Relaxed crystal structures

AsPO4 (Pnma), relaxed in r2SCAN+rVV10:
{"group": "Pnma", "cell": {"a": 8.301, "b": 5.04, "c": 7.108}, "sites": [["As", "4c", 0.2494, 0.25, 0.1998], ["P", "4c", 0.0782, 0.25, 0.819], ["O", "4c", 0.2333, 0.25, 0.9457], ["O", "4c", 0.4208, 0.25, 0.5827], ["O", "8d", 0.0971, 0.0043, 0.6863]]}

TlAsO2 (Cc), relaxed in r2SCAN+rVV10:
{"group": "Cc", "cell": {"a": 12.633, "b": 5.181, "c": 4.737, "beta": 108.98}, "sites": [["Tl", "4a", 0, 0.2508, 0], ["As", "4a", 0.2359, 0.2855, 0.7375], ["O", "4a", 0.0957, 0.2193, 0.5798], ["O", "4a", 0.2346, 0.3798, 0.1094]]}

Tl2SbAsO6 (R3), relaxed in r2SCAN+rVV10:
{"group": "R3", "cell": {"a": 5.109, "c": 21.691}, "sites": [["Tl", "3a", 0, 0, 0.1207], ["Tl", "3a", 0, 0, 0.8769], ["As", "3a", 0, 0, 0.3319], ["Sb", "3a", 0, 0, 0.6652], ["O", "9b", 0.0206, 0.3911, 0.0476], ["O", "9b", 0.0204, 0.6294, 0.9494]]}

Tl2SnAs2O6 (R-3m), relaxed in r2SCAN+rVV10:
{"group": "R-3m", "cell": {"a": 5.575, "c": 19.565}, "sites": [["Tl", "6c", 0, 0, 0.1987], ["Sn", "3a", 0, 0, 0], ["As", "6c", 0, 0, 0.3576], ["O", "18h", 0.163, 0.837, 0.6009]]}
